Relaxed surfaces of ScNa2Hf2As3S2 (I4/mmm)

Miller indices refer to the conventional cell with roughly a = 3.9 Å, c = 28.0 Å. A slab's termination, or an adsorbate's site, needn't be the most stable one. Unless it was free, the lattice is the bulk crystal's, which may come from another functional.

A (001) slab (3 As, 2 Hf, 2 Na, 2 S and 1 Sc atoms), relaxed in r2SCAN:
10
Lattice="3.8568 0 0 0 3.8568 0 0 0 26.5189" pbc="T T F"
Na 0 0 7.568
S 1.928 1.928 7.915
Hf 1.928 1.928 10.289
As 0 0 10.55
Sc 0 0 13.259
As 1.928 1.928 13.259
As 0 0 15.969
Hf 1.928 1.928 16.23
S 1.928 1.928 18.604
Na 0 0 18.951

A (110) slab (12 As, 8 Hf, 8 Na, 8 S and 4 Sc atoms), relaxed in r2SCAN:
40
Lattice="5.4544 0 0 -2.7272 13.9782 0 0 0 23.1816" pbc="T T F"
S 2.727 5.099 7.064
S 0 8.879 7.064
Na 0 5.659 7.274
Na 2.727 8.319 7.274
As 2.727 0 7.353
As 0 2.647 7.535
As 2.727 11.331 7.535
Sc 0 0 7.68
Hf 2.727 2.797 7.682
Hf 0 11.181 7.682
Na 2.727 5.759 10.102
Na 0 8.22 10.102
Sc 2.727 0 10.238
Hf 0 2.999 10.186
S 0 5.376 10.162
S 2.727 8.603 10.162
Hf 2.727 10.979 10.186
As 0 0 10.303
As 2.727 2.742 10.267
As 0 11.236 10.267
Sc 0 0 12.943
As 2.727 0 12.879
As 0 2.742 12.915
As 2.727 11.236 12.915
Hf 2.727 2.999 12.995
S 2.727 5.376 13.019
S 0 8.603 13.019
Hf 0 10.979 12.995
Na 0 5.759 13.08
Na 2.727 8.22 13.08
Sc 2.727 0 15.502
Hf 0 2.797 15.5
Hf 2.727 11.181 15.5
As 2.727 2.647 15.647
As 0 11.331 15.647
As 0 0 15.828
Na 2.727 5.659 15.907
Na 0 8.319 15.907
S 0 5.099 16.117
S 2.727 8.879 16.117

A (112) slab (12 As, 8 Hf, 8 Na, 8 S and 4 Sc atoms), relaxed in r2SCAN:
40
Lattice="5.4544 0 0 0 14.2418 0 0 0 25.236" pbc="T T F"
S 2.727 8.668 6.924
Na 0 8.105 7.131
As 0 10.818 8.096
Hf 2.727 10.666 8.172
As 2.727 13.422 8.475
Sc 0 13.338 8.823
S 2.727 4.132 9.238
As 0 1.68 9.303
Hf 2.727 1.761 9.447
Na 2.727 7.069 9.651
Na 0 4.577 9.768
S 0 7.476 9.963
Hf 0 9.792 10.555
As 2.727 10.035 10.682
Sc 2.727 12.718 11.31
As 0 12.707 11.37
As 2.727 1.145 11.964
Hf 0 1.402 11.96
Na 2.727 4.102 12.372
S 0 3.712 12.518
S 2.727 6.874 12.718
Na 0 6.484 12.864
Hf 2.727 9.184 13.276
As 0 9.441 13.272
Sc 0 12.11 13.926
As 2.727 12.121 13.866
As 0 0.551 14.554
Hf 2.727 0.794 14.681
S 2.727 3.11 15.273
Na 2.727 6.009 15.468
Na 0 3.517 15.585
Hf 0 8.825 15.789
As 2.727 8.906 15.933
S 0 6.454 15.998
Sc 2.727 11.49 16.413
As 0 11.406 16.761
As 2.727 14.01 17.14
Hf 0 14.162 17.064
Na 2.727 2.481 18.105
S 0 1.918 18.312

A (114) slab (15 As, 10 Hf, 10 Na, 10 S and 5 Sc atoms), relaxed in r2SCAN:
50
Lattice="5.4544 0 0 2.7272 15.0047 0 0 0 29.3498" pbc="T T F"
S 5.454 6.903 7.181
Na 2.727 6.365 7.264
Hf 5.454 8.682 8.735
As 2.727 8.86 8.674
Na 5.454 5.055 9.623
As 5.454 11.32 9.555
S 2.727 5.311 9.882
Sc 2.727 11.187 9.863
As 2.727 13.626 10.807
Hf 2.727 7.429 10.962
Hf 5.454 13.669 10.956
As 5.454 7.645 11.11
S 2.727 1.03 11.152
Na 5.454 1.36 11.733
Na 2.727 3.712 12.231
As 2.727 10.122 12.246
Sc 5.454 10.126 12.235
S 5.454 4.117 12.471
As 5.454 12.622 13.327
Hf 5.454 6.267 13.432
Hf 2.727 12.838 13.383
As 2.727 6.538 13.547
Na 2.727 0.444 14.208
S 5.454 0.045 14.272
Sc 2.727 9.056 14.675
As 5.454 9.056 14.675
Na 5.454 2.664 15.142
S 2.727 3.063 15.077
As 2.727 11.575 15.803
Hf 5.454 11.846 15.918
Hf 2.727 5.275 15.967
As 5.454 5.491 16.023
S 5.454 13.996 16.878
As 2.727 7.991 17.103
Sc 5.454 7.987 17.115
Na 2.727 14.401 17.119
Na 2.727 1.749 17.616
S 5.454 2.079 18.197
As 5.454 10.467 18.24
Hf 5.454 4.443 18.394
Hf 2.727 10.684 18.388
As 2.727 4.487 18.543
Sc 2.727 6.926 19.486
S 2.727 12.802 19.468
Na 5.454 13.058 19.727
As 5.454 6.793 19.795
Hf 5.454 9.431 20.615
As 2.727 9.253 20.676
Na 2.727 11.748 22.086
S 5.454 11.21 22.169
